Relaxed surfaces of Ag2SnTe2S (Cmc21)

Miller indices refer to the conventional cell with roughly a = 13.5 Å, b = 7.6 Å, c = 7.2 Å. A slab's termination, or an adsorbate's site, needn't be the most stable one. Unless it was free, the lattice is the bulk crystal's, which may come from another functional.

A (100) slab (12 Ag, 6 S, 6 Sn and 12 Te atoms), relaxed in r2SCAN+rVV10 with the first 12 atoms held:
36
Lattice="7.0885 0 0 0 7.524 0 0 0 32.2667" pbc="T T F"
Te 2.742 2.437 13.869
Te 6.286 5.087 13.869
Ag 0.011 2.457 14.21
Ag 3.555 5.067 14.21
S 6.119 1.122 16.133
Sn 3.562 1.184 16.133
Sn 0.018 6.34 16.133
S 2.575 6.402 16.133
Ag 0.011 2.457 18.057
Ag 3.555 5.067 18.057
Te 2.742 2.437 18.398
Te 6.286 5.087 18.398
Te 6.293 1.42 7.166
Te 2.748 6.104 7.166
Ag 3.813 0.891 8.206
Ag 0.269 6.633 8.206
Sn 7.066 2.573 9.474
S 2.532 2.65 9.5
S 6.076 4.874 9.5
Sn 3.522 4.951 9.474
Ag 3.535 1.3 11.388
Ag 7.079 6.224 11.388
Te 6.263 1.322 11.748
Te 2.719 6.202 11.748
Te 6.263 1.322 20.519
Te 2.719 6.202 20.519
Ag 3.535 1.3 20.878
Ag 7.079 6.224 20.878
Sn 7.066 2.573 22.793
S 2.532 2.65 22.767
S 6.076 4.874 22.767
Sn 3.522 4.951 22.793
Ag 3.813 0.891 24.061
Ag 0.269 6.633 24.061
Te 6.293 1.42 25.1
Te 2.748 6.104 25.1
